Relaxed structures from a DFT study of N on O's site at the threading screw (c-type) dislocation in ZnO (P63mc)

They can include metastable forms and reference structures, such as a clean host or a free molecule. Learned potentials proposed many of the starting structures, and made any amorphous part.

The defect in the dipole's cell (NO335Zn336, charge +1), relaxed in r2SCAN:
672
Lattice="17.7143 -19.567 2.6031 20.9673 19.567 -2.603 0 0 10.4225" pbc="T T T"
O 27.642 12.13 -1.487
O 18.029 12.116 -1.382
O 21.221 12.132 -1.256
O 24.435 12.138 -1.293
O 16.412 14.891 -1.341
Zn 14.749 10.235 -1.066
O 19.59 14.966 -1.131
O 22.819 14.957 -1.088
Zn 16.393 7.476 -0.863
Zn 27.693 10.252 -0.909
Zn 26.072 7.454 -0.779
Zn 17.997 10.236 -0.788
Zn 16.36 12.985 -0.83
O 21.181 17.765 -0.804
Zn 19.609 7.437 -0.676
Zn 21.222 10.246 -0.674
Zn 24.456 10.254 -0.715
Zn 26.081 13.048 -0.7
Zn 17.991 4.648 -0.594
Zn 24.475 4.644 -0.552
Zn 22.846 7.445 -0.649
Zn 22.835 13.048 -0.586
Zn 19.596 13.052 -0.629
Zn 21.23 4.651 -0.494
Zn 17.941 15.831 -0.493
Zn 21.203 15.833 -0.378
O 35.607 1.85 -0.211
Zn 22.86 1.87 -0.245
O 5.118 4.652 -0.107
Zn 1.864 0.899 0.115
Zn 5.104 0.891 0.102
O 8.298 4.773 0.083
Zn 14.598 -0.89 0.172
Zn 27.579 -0.861 0.229
Zn 8.305 0.848 0.189
Zn 37.301 0.885 0.18
O 9.764 2.123 0.17
Zn 34.049 0.77 0.346
O 34.038 4.664 0.288
N 32.288 1.783 0.403
O 9.992 7.461 0.411
Zn 16.348 -3.662 0.508
Zn 26.045 -3.674 0.523
Zn 6.722 3.666 0.501
O 11.646 4.644 0.596
O 11.598 10.27 0.56
O 30.942 -4.654 0.711
Zn 30.784 -1.482 0.732
Zn 11.537 1.541 0.748
O 30.809 4.673 0.741
O 13.214 7.468 0.779
Zn 27.601 -6.576 0.936
Zn 13.129 -3.583 0.852
Zn 9.825 3.92 0.921
Zn 8.28 6.578 0.851
O 29.238 7.461 0.928
O 14.806 10.287 0.916
Zn 29.13 -3.916 1
Zn 32.489 3.671 1.032
O 8.271 -4.607 1.09
O 13.445 1.99 1.073
O 14.837 4.694 1.126
O 16.426 7.473 1.116
O 27.625 10.252 1.07
O 16.382 13.133 1.142
Zn 11.563 -6.488 1.244
O 32.646 -1.985 1.23
O 9.949 -1.708 1.199
O 29.204 1.829 1.165
O 27.608 4.653 1.179
Zn 11.539 6.522 1.21
O 26.017 7.453 1.198
O 18.012 10.291 1.189
Zn 30.85 -6.537 1.328
O 19.612 7.441 1.303
O 22.823 7.444 1.331
O 21.212 10.274 1.304
O 24.417 10.279 1.264
O 19.599 13.113 1.348
O 26.025 13.095 1.281
Zn 9.948 -9.31 1.391
O 5.084 -4.61 1.409
O 17.998 4.608 1.387
O 24.438 4.614 1.43
Zn 30.915 6.531 1.382
Zn 13.136 9.337 1.38
O 22.808 13.094 1.392
Zn 9.967 -3.685 1.507
O 21.219 4.614 1.487
Zn 29.298 9.332 1.548
O 17.954 15.934 1.48
Zn 8.344 -6.503 1.616
O 6.695 -1.808 1.582
O 16.362 1.766 1.648
O 26.085 1.798 1.621
Zn 13.149 3.824 1.645
Zn 29.292 3.758 1.62
Zn 14.754 6.583 1.645
Zn 14.722 12.143 1.559
O 21.183 15.899 1.599
Zn 30.931 1.069 1.668
O 19.604 1.801 1.729
O 22.851 1.802 1.737
Zn 27.68 6.547 1.722
Zn 16.36 9.349 1.702
Zn 32.424 -3.842 1.775
O 3.47 -1.807 1.753
O 35.617 -1.772 1.788
Zn 26.051 9.324 1.806
Zn 17.955 12.148 1.845
Zn 27.656 12.092 1.753
Zn 16.266 14.978 1.843
Zn 17.971 6.516 1.893
Zn 24.449 6.518 1.947
Zn 19.587 9.323 1.889
Zn 22.824 9.324 1.926
Zn 24.437 12.13 1.939
Zn 6.748 -3.739 2.006
Zn 16.338 3.718 1.981
Zn 26.082 3.729 2.041
Zn 21.211 6.52 1.999
Zn 21.193 12.128 1.973
O 17.932 -0.997 2.067
O 21.209 -0.986 2.052
O 24.466 -0.993 2.078
O 1.857 0.976 2.099
O 5.122 0.983 2.091
Zn 19.542 14.934 2.104
Zn 22.806 14.917 2.141
Zn 3.491 -3.734 2.182
O 14.566 -1.053 2.207
O 27.657 -0.988 2.207
O 8.35 1.014 2.191
O 37.276 0.98 2.162
Zn 19.587 3.728 2.162
Zn 22.836 3.726 2.177
O 19.583 -3.757 2.348
Zn 8.25 -0.923 2.274
Zn 11.051 -0.637 2.259
Zn 14.642 0.954 2.271
Zn 27.725 0.955 2.271
O 33.98 0.985 2.341
O 22.84 -3.756 2.365
Zn 5.106 -0.958 2.447
Zn 17.971 0.943 2.437
Zn 24.48 0.947 2.44
Zn 21.147 17.698 2.41
O 19.573 -14.92 2.452
O 21.21 -6.532 2.54
O 16.327 -3.756 2.487
O 26.093 -3.746 2.515
Zn 1.857 -0.955 2.509
Zn 33.864 -1.042 2.482
Zn 37.267 -0.963 2.533
O 30.734 -0.74 2.477
Zn 21.223 0.945 2.465
O 6.747 3.756 2.491
O 16.303 -14.929 2.569
O 17.956 -12.138 2.642
O 21.205 -12.123 2.601
O 19.587 -9.33 2.634
O 17.969 -6.532 2.6
O 24.464 -6.533 2.638
O 24.425 -12.076 2.717
O 22.822 -9.309 2.663
O 11.545 1.123 2.696
O 14.72 -12.113 2.84
O 16.354 -9.339 2.758
O 14.727 -6.571 2.812
O 13.078 -3.796 2.84
Zn 16.298 -1.808 2.837
Zn 19.574 -1.832 2.778
Zn 22.827 -1.832 2.794
Zn 3.493 1.825 2.816
O 8.348 6.569 2.827
O 26.081 -9.319 2.853
O 27.696 -6.516 2.914
O 29.302 -3.727 2.945
Zn 26.046 -1.816 2.928
Zn 6.713 1.825 2.914
O 9.949 3.85 2.873
Zn 17.968 -15.886 3.039
Zn 21.202 -15.888 3.002
O 13.105 -9.314 3.028
Zn 21.204 -4.627 3.043
Zn 35.691 1.797 2.982
O 32.478 3.809 3.025
O 9.994 9.322 3.009
Zn 17.979 -4.623 3.106
Zn 24.435 -4.626 3.124
Zn 5.1 4.635 3.112
Zn 14.735 -15.911 3.241
Zn 19.595 -13.085 3.191
Zn 22.812 -13.082 3.229
O 11.478 -12.107 3.16
Zn 19.599 -7.445 3.217
Zn 22.814 -7.428 3.242
O 11.489 -6.502 3.225
Zn 29.229 -1.766 3.161
Zn 9.817 1.92 3.219
O 11.601 6.495 3.193
Zn 16.368 -13.089 3.309
Zn 17.995 -10.276 3.303
Zn 21.206 -10.262 3.259
Zn 16.396 -7.456 3.346
O 30.921 -6.462 3.312
Zn 14.777 -4.669 3.309
Zn 24.408 -10.226 3.377
O 9.883 -9.305 3.37
Zn 26.026 -7.44 3.43
Zn 27.61 -4.62 3.435
Zn 13.193 -1.932 3.399
Zn 8.253 4.683 3.387
O 30.853 6.51 3.364
O 13.207 9.293 3.359
Zn 14.774 -10.249 3.498
O 9.758 -3.834 3.477
Zn 32.651 1.931 3.518
Zn 34.174 4.689 3.47
O 29.244 9.315 3.529
O 14.817 12.109 3.534
Zn 13.156 -13.05 3.581
Zn 27.644 -10.239 3.635
Zn 13.168 -7.439 3.648
O 8.243 -6.543 3.597
O 30.819 1.292 3.635
O 13.146 3.586 3.614
O 29.187 3.782 3.606
O 14.791 6.457 3.62
Zn 9.927 7.449 3.629
Zn 29.245 -7.425 3.748
O 32.441 -3.514 3.744
O 27.62 6.53 3.702
O 16.41 9.285 3.679
O 27.625 12.112 3.732
Zn 11.556 -10.245 3.812
Zn 11.541 -4.612 3.812
Zn 11.478 4.638 3.85
O 26.022 9.317 3.784
Zn 11.541 10.262 3.793
O 18.02 12.114 3.82
O 16.426 14.95 3.815
Zn 30.79 -4.61 3.94
O 18.005 6.46 3.872
O 24.43 6.469 3.927
O 19.62 9.288 3.866
O 22.827 9.3 3.906
O 24.432 12.143 3.918
Zn 9.947 -7.443 4.015
O 6.663 -3.647 3.996
O 11.34 -1.383 3.964
O 16.381 3.641 3.959
O 26.044 3.636 4.028
Zn 30.931 4.639 3.962
O 21.222 6.474 3.977
Zn 13.124 7.437 4.026
O 21.221 12.125 3.953
O 19.604 3.668 4.14
Zn 29.302 7.454 4.149
Zn 14.749 10.238 4.148
O 19.604 14.948 4.086
O 22.828 14.956 4.122
O 3.442 -3.671 4.162
O 22.828 3.662 4.156
Zn 9.546 -2.137 4.347
O 8.161 -0.794 4.255
O 14.631 0.836 4.272
O 27.65 0.785 4.283
Zn 12.797 1.725 4.327
Zn 29.154 1.984 4.335
Zn 14.696 4.606 4.319
Zn 16.353 7.427 4.344
Zn 27.681 10.235 4.311
Zn 16.361 13.043 4.335
Zn 8.263 -4.755 4.373
O 5.032 -0.879 4.427
O 17.957 0.885 4.414
O 21.219 0.886 4.444
O 24.46 0.865 4.423
Zn 27.646 4.714 4.417
Zn 26.047 7.468 4.436
Zn 17.977 10.233 4.41
O 21.204 17.76 4.393
O 1.806 -0.893 4.488
O 33.813 -0.859 4.461
O 37.214 -0.889 4.51
Zn 19.588 7.431 4.529
Zn 21.211 10.239 4.534
Zn 24.443 10.261 4.496
Zn 26.075 13.057 4.512
Zn 5.085 -4.648 4.634
Zn 17.949 4.631 4.619
Zn 22.831 7.442 4.562
Zn 19.591 13.034 4.577
Zn 22.83 13.048 4.624
Zn 31.966 -1.792 4.708
Zn 21.211 4.644 4.714
Zn 24.456 4.639 4.659
Zn 17.96 15.816 4.711
O 16.364 -1.876 4.825
O 19.622 -1.876 4.76
O 22.907 -1.876 4.777
Zn 16.261 1.85 4.779
O 3.494 1.869 4.799
Zn 21.212 15.831 4.824
Zn 6.657 -1.869 4.903
O 26.252 -1.863 4.913
Zn 35.523 -1.846 4.902
Zn 26.098 1.842 4.877
O 6.796 1.86 4.899
Zn 19.579 1.865 4.947
O 17.958 -15.82 5.019
O 21.21 -15.819 4.983
O 21.242 -4.647 5.024
Zn 3.44 -1.876 4.987
O 35.61 1.848 4.975
Zn 22.845 1.859 4.962
O 17.978 -4.647 5.086
O 24.524 -4.64 5.109
O 29.776 -1.836 5.114
O 10.123 1.88 5.149
O 5.141 4.64 5.096
O 14.713 -15.834 5.221
O 19.596 -13.039 5.17
O 22.836 -13.026 5.21
O 21.222 -10.235 5.239
O 19.605 -7.442 5.197
O 22.859 -7.426 5.222
O 16.346 -13.042 5.29
O 17.986 -10.259 5.282
O 16.384 -7.48 5.324
O 14.793 -4.766 5.289
Zn 17.998 -0.895 5.287
Zn 21.254 -0.908 5.278
Zn 24.542 -0.908 5.305
Zn 1.867 0.898 5.327
Zn 5.132 0.892 5.318
O 24.462 -10.214 5.354
O 26.116 -7.429 5.407
O 27.815 -4.611 5.408
O 13.326 -2.117 5.373
Zn 27.959 -0.924 5.363
Zn 14.791 -0.848 5.389
Zn 8.474 0.886 5.396
Zn 37.294 0.883 5.391
O 8.4 4.649 5.357
Zn 17.962 -17.742 5.455
O 14.734 -10.227 5.478
O 32.555 2.087 5.508
O 34.126 4.75 5.456
O 13.121 -12.997 5.557
O 13.1 -7.448 5.632
Zn 19.615 -3.678 5.58
Zn 22.861 -3.685 5.59
Zn 34.058 0.814 5.579
O 10.003 7.44 5.609
Zn 19.597 -14.94 5.683
O 29.349 -7.448 5.726
Zn 16.374 -3.662 5.699
Zn 6.737 3.661 5.731
Zn 16.378 -14.943 5.8
Zn 21.207 -12.115 5.833
O 11.495 -10.249 5.793
Zn 18.002 -6.477 5.826
Zn 21.22 -6.477 5.774
O 11.443 -4.634 5.811
Zn 26.107 -3.666 5.751
O 11.632 4.636 5.822
O 11.598 10.24 5.772
Zn 17.998 -12.134 5.875
Zn 19.606 -9.298 5.866
Zn 22.816 -9.281 5.899
Zn 24.454 -6.471 5.873
O 31.013 -4.642 5.92
Zn 24.402 -12.088 5.961
Zn 16.409 -9.324 5.994
O 9.875 -7.452 5.998
Zn 11.55 -1.535 5.955
O 30.83 4.635 5.969
Zn 8.33 6.491 6.045
O 13.201 7.435 6.002
Zn 14.797 -12.098 6.066
Zn 26.047 -9.29 6.08
Zn 14.816 -6.568 6.063
Zn 27.684 -6.464 6.121
Zn 13.266 -3.913 6.127
Zn 29.359 -3.556 6.106
Zn 9.953 3.584 6.066
O 29.237 7.47 6.133
O 14.808 10.241 6.126
Zn 13.168 -9.313 6.258
O 8.25 -4.686 6.348
O 9.64 -1.984 6.29
Zn 30.936 1.683 6.325
O 29.077 1.953 6.336
Zn 32.638 3.904 6.33
O 14.813 4.606 6.292
O 16.411 7.43 6.32
O 27.644 10.289 6.29
O 16.453 12.991 6.314
Zn 11.565 -12.114 6.396
Zn 11.553 -6.511 6.427
O 13.139 1.71 6.399
O 27.583 4.697 6.399
Zn 11.521 6.489 6.447
O 26.014 7.478 6.415
O 18.03 10.224 6.388
O 19.62 7.42 6.509
O 22.829 7.44 6.542
O 21.226 10.26 6.515
O 24.427 10.288 6.475
O 26.048 13.11 6.491
Zn 9.951 -9.32 6.6
Zn 30.859 -6.496 6.567
O 5.085 -4.601 6.615
O 17.998 4.607 6.603
O 24.442 4.61 6.64
Zn 30.911 6.539 6.568
Zn 13.136 9.306 6.589
O 19.627 13.077 6.559
O 22.831 13.092 6.603
O 32.485 -1.713 6.686
Zn 13.118 3.687 6.709
O 21.226 4.608 6.695
Zn 14.748 12.1 6.748
O 18.023 15.895 6.702
O 16.391 1.805 6.777
Zn 14.741 6.501 6.819
Zn 29.308 9.344 6.76
O 21.232 15.893 6.804
Zn 8.332 -6.574 6.865
Zn 9.94 -3.816 6.862
Zn 32.46 -3.726 6.899
O 6.723 -1.763 6.876
O 35.707 -1.81 6.895
O 19.614 1.802 6.93
O 22.861 1.796 6.946
O 26.104 1.765 6.864
Zn 29.245 3.852 6.907
Zn 16.363 9.306 6.903
O 3.481 -1.801 6.969
Zn 27.673 6.587 6.95
Zn 26.068 9.353 7.02
Zn 17.973 6.513 7.102
Zn 19.612 9.294 7.101
Zn 22.843 9.319 7.137
Zn 18.016 12.059 7.062
Zn 24.466 12.138 7.15
Zn 16.457 14.755 7.11
Zn 6.748 -3.716 7.206
Zn 16.338 3.735 7.202
Zn 26.079 3.712 7.245
Zn 21.221 6.511 7.209
Zn 24.456 6.516 7.156
Zn 21.229 12.109 7.187
O 17.976 -0.989 7.276
O 21.249 -0.987 7.261
O 24.537 -1.002 7.287
O 1.865 0.98 7.31
O 5.146 0.996 7.303
Zn 19.621 14.892 7.311
O 17.928 -17.699 7.439
Zn 3.496 -3.729 7.397
O 27.929 -1.097 7.38
O 14.746 -1.016 7.391
O 37.271 0.979 7.378
O 8.512 1.051 7.432
Zn 19.593 3.727 7.366
Zn 22.841 3.721 7.387
Zn 22.853 14.912 7.353
Zn 8.449 -0.955 7.496
Zn 12.03 0.646 7.462
Zn 14.836 0.923 7.473
Zn 27.753 0.896 7.475
O 19.608 -3.753 7.561
O 22.865 -3.762 7.569
Zn 17.982 0.953 7.632
O 33.998 1.008 7.589
Zn 21.252 17.681 7.637
O 19.587 -14.923 7.664
O 16.349 -3.756 7.69
O 26.122 -3.77 7.727
Zn 1.869 -0.951 7.719
Zn 37.314 -0.965 7.736
Zn 5.118 -0.944 7.671
Zn 34.189 -0.943 7.657
Zn 31.409 -0.553 7.675
Zn 21.228 0.943 7.672
Zn 24.479 0.938 7.66
O 6.757 3.754 7.71
O 16.328 -14.924 7.782
O 21.22 -12.131 7.813
O 19.597 -9.332 7.845
O 17.982 -6.533 7.807
O 21.222 -6.536 7.752
O 17.971 -12.136 7.854
O 24.461 -12.127 7.936
O 22.837 -9.326 7.876
O 24.469 -6.537 7.851
O 11.549 -1.118 7.898
O 14.754 -12.079 8.045
O 16.369 -9.328 7.971
O 14.749 -6.561 8.04
Zn 19.613 -1.828 7.992
Zn 22.874 -1.836 7.992
Zn 3.508 1.83 8.022
O 8.358 6.568 8.021
O 26.08 -9.344 8.056
O 27.703 -6.577 8.095
O 13.144 -3.847 8.08
O 29.36 -3.821 8.092
Zn 16.386 -1.824 8.109
Zn 26.154 -1.826 8.055
Zn 6.785 1.808 8.065
O 10.005 3.796 8.054
Zn 21.218 -15.89 8.212
O 13.11 -9.307 8.238
O 30.883 1.174 8.236
Zn 35.703 1.819 8.222
O 9.98 9.309 8.221
Zn 17.983 -15.89 8.252
Zn 18.004 -4.626 8.307
Zn 21.229 -4.629 8.253
Zn 24.456 -4.628 8.346
O 32.49 3.761 8.294
Zn 5.108 4.621 8.335
Zn 14.759 -15.91 8.432
Zn 19.606 -13.088 8.404
Zn 22.824 -13.095 8.444
O 11.49 -12.1 8.38
Zn 19.611 -7.447 8.428
O 11.491 -6.487 8.411
Zn 13.277 -1.915 8.417
O 11.597 6.502 8.428
Zn 16.382 -13.085 8.52
Zn 18.005 -10.276 8.519
Zn 21.214 -10.269 8.471
Zn 22.825 -7.441 8.452
O 30.924 -6.521 8.546
Zn 8.309 4.669 8.525
O 30.85 6.499 8.548
Zn 24.422 -10.266 8.581
O 9.887 -9.283 8.582
Zn 16.418 -7.454 8.573
Zn 26.029 -7.463 8.626
Zn 14.843 -4.672 8.594
Zn 27.654 -4.681 8.578
Zn 29.216 -1.973 8.647
Zn 9.889 1.933 8.615
O 13.204 9.303 8.57
Zn 14.788 -10.224 8.716
O 13.322 3.833 8.68
Zn 34.191 4.678 8.741
O 29.249 9.308 8.738
O 14.819 12.105 8.733
Zn 13.2 -12.986 8.802
Zn 27.64 -10.266 8.841
Zn 13.17 -7.43 8.848
O 8.299 -6.451 8.84
O 32.658 -3.897 8.847
O 9.946 -3.579 8.832
Zn 32.639 1.88 8.81
O 14.84 6.543 8.8
O 29.247 3.658 8.873
O 27.647 6.491 8.926
Zn 9.919 7.439 8.85
O 16.426 9.319 8.884
Zn 11.557 -10.23 9.025
Zn 29.241 -7.457 8.966
Zn 11.543 4.615 9.02
O 26.038 9.311 8.997
Zn 11.529 10.238 9.003
Zn 11.616 -4.628 9.064
Zn 30.855 -4.647 9.139
O 18.022 6.474 9.084
O 24.443 6.472 9.136
O 19.631 9.292 9.081
O 22.834 9.303 9.117
Zn 9.968 -7.424 9.247
O 6.709 -3.64 9.185
O 11.739 1.378 9.174
O 16.414 3.645 9.192
O 26.056 3.644 9.225
Zn 30.936 4.651 9.187
O 21.235 6.478 9.188
Zn 13.137 7.443 9.218
O 31.08 -1.477 9.257
O 19.629 3.67 9.346
O 3.485 -3.671 9.376
O 22.843 3.669 9.366
Zn 29.314 7.45 9.373
Zn 8.398 -4.599 9.54
Zn 10.313 -1.719 9.549
O 8.468 -0.837 9.496
O 14.911 0.791 9.455
O 27.704 0.783 9.471
Zn 6.737 -7.42 9.562
O 5.138 -0.887 9.649
O 34.243 -0.865 9.626
O 18.036 0.874 9.612
O 24.473 0.876 9.638
Zn 29.384 1.819 9.583
Zn 13.531 2.138 9.55
Zn 27.694 4.657 9.628
Zn 14.818 4.755 9.573
Zn 32.875 -2.221 9.718
O 1.884 -0.893 9.699
O 37.348 -0.89 9.717
O 21.244 0.885 9.652
Zn 5.144 -4.631 9.847
O 19.57 -1.878 9.973
O 22.826 -1.889 9.973
O 26.051 -1.901 10.037
Zn 6.839 -1.849 10.006
O 3.48 1.875 10.004
O 16.274 -1.864 10.094
O 6.73 1.877 10.054
Zn 16.418 1.867 10.096
Zn 26.13 1.856 10.054
O 17.956 -15.819 10.232
O 21.212 -15.814 10.191
O 21.204 -4.654 10.234
Zn 3.527 -1.873 10.192
Zn 35.782 -1.928 10.244
Zn 19.626 1.875 10.168
O 24.46 -4.662 10.326
O 17.938 -4.645 10.29
O 12.944 -1.883 10.348
O 14.706 -15.824 10.42
O 19.586 -13.037 10.382
O 22.827 -13.041 10.422
O 21.205 -10.241 10.45
O 19.578 -7.442 10.408
O 22.827 -7.441 10.43
O 16.338 -13.038 10.501
O 17.964 -10.246 10.497
O 16.338 -7.442 10.549
Zn 17.943 -0.896 10.505
Zn 21.2 -0.906 10.491
Zn 24.428 -0.902 10.513
O 24.436 -10.242 10.558
O 26.05 -7.494 10.606
O 27.635 -4.779 10.559
O 14.68 -4.649 10.564
O 29.035 -2.143 10.606
Zn 17.966 -17.741 10.664
O 14.723 -10.228 10.694
O 13.116 -13.02 10.779
O 13.082 -7.442 10.829
Zn 19.583 -3.681 10.79
Zn 22.818 -3.686 10.805
Zn 19.597 -14.939 10.894
Zn 16.375 -14.939 11.008
Zn 21.203 -12.121 11.044
O 11.491 -10.248 11.003
O 29.312 -7.468 10.951
Zn 17.982 -6.472 11.044
Zn 21.199 -6.482 10.984
O 11.449 -4.638 11.037
Zn 17.989 -12.125 11.086
Zn 19.593 -9.298 11.078
Zn 22.804 -9.293 11.106
Zn 24.423 -6.489 11.078
Zn 24.403 -12.115 11.16
Zn 16.387 -9.297 11.205
O 9.884 -7.44 11.224
Zn 14.791 -12.098 11.286
Zn 26.017 -9.338 11.294
Zn 14.757 -6.488 11.259
Zn 13.161 -9.298 11.47
Zn 11.557 -12.114 11.603
O 17.932 -17.693 12.646
